Relaxed crystal structures

AlTeBr (P21/c), relaxed in r2SCAN+rVV10:
{"group": "P2_1/c", "cell": {"a": 7.62, "b": 7.205, "c": 7.91, "beta": 116.94}, "sites": [["Al", "4e", 0.0559, 0.1968, 0.4115], ["Te", "4e", 0.1741, 0.6513, 0.9192], ["Br", "4e", 0.3345, 0.1375, 0.093]]}

PbIBr (Pnma), relaxed in r2SCAN+rVV10:
{"group": "Pnma", "cell": {"a": 8.287, "b": 4.805, "c": 9.863}, "sites": [["Pb", "4c", 0.2516, 0.25, 0.0961], ["Br", "4c", 0.1408, 0.25, 0.4311], ["I", "4c", 0.0265, 0.25, 0.8308]]}

HgIBr (Cmc21), relaxed in r2SCAN+rVV10:
{"group": "Cmc2_1", "cell": {"a": 4.548, "b": 7.2, "c": 13.069}, "sites": [["Hg", "4a", 0, 0.3423, 0], ["Br", "4a", 0, 0.0843, 0.128], ["I", "4a", 0, 0.6109, 0.8618]]}

BaAuBr (Pnma), relaxed in r2SCAN+rVV10:
{"group": "Pnma", "cell": {"a": 6.682, "b": 5.423, "c": 9.994}, "sites": [["Ba", "4c", 0.2147, 0.25, 0.0977], ["Br", "4c", 0.1972, 0.25, 0.4255], ["Au", "4c", 0.0319, 0.25, 0.7782]]}

PbBrCl (P-62m), relaxed in r2SCAN+rVV10:
{"group": "P-62m", "cell": {"a": 7.83, "c": 4.523}, "sites": [["Pb", "1b", 0, 0, 0.5], ["Pb", "2c", "1/3", "2/3", 0], ["Cl", "3f", 0.2543, 0, 0], ["Br", "3g", 0.5903, 0, 0.5]]}

PtBrCl (Pmn21), relaxed in r2SCAN+rVV10:
{"group": "Pmn2_1", "cell": {"a": 3.512, "b": 3.783, "c": 10.997}, "sites": [["Pt", "2a", 0, 0.2505, 0], ["Cl", "2a", 0, 0.6051, 0.6311], ["Br", "2a", 0, 0.9053, 0.3586]]}

LuTeBr (Pmmn), relaxed in r2SCAN+rVV10:
{"group": "Pmmn", "origin": 2, "cell": {"a": 4.104, "b": 5.966, "c": 8.049}, "sites": [["Lu", "2b", 0.25, 0.75, 0.1453], ["Te", "2a", 0.25, 0.25, 0.1291], ["Br", "2a", 0.25, 0.25, 0.626]]}
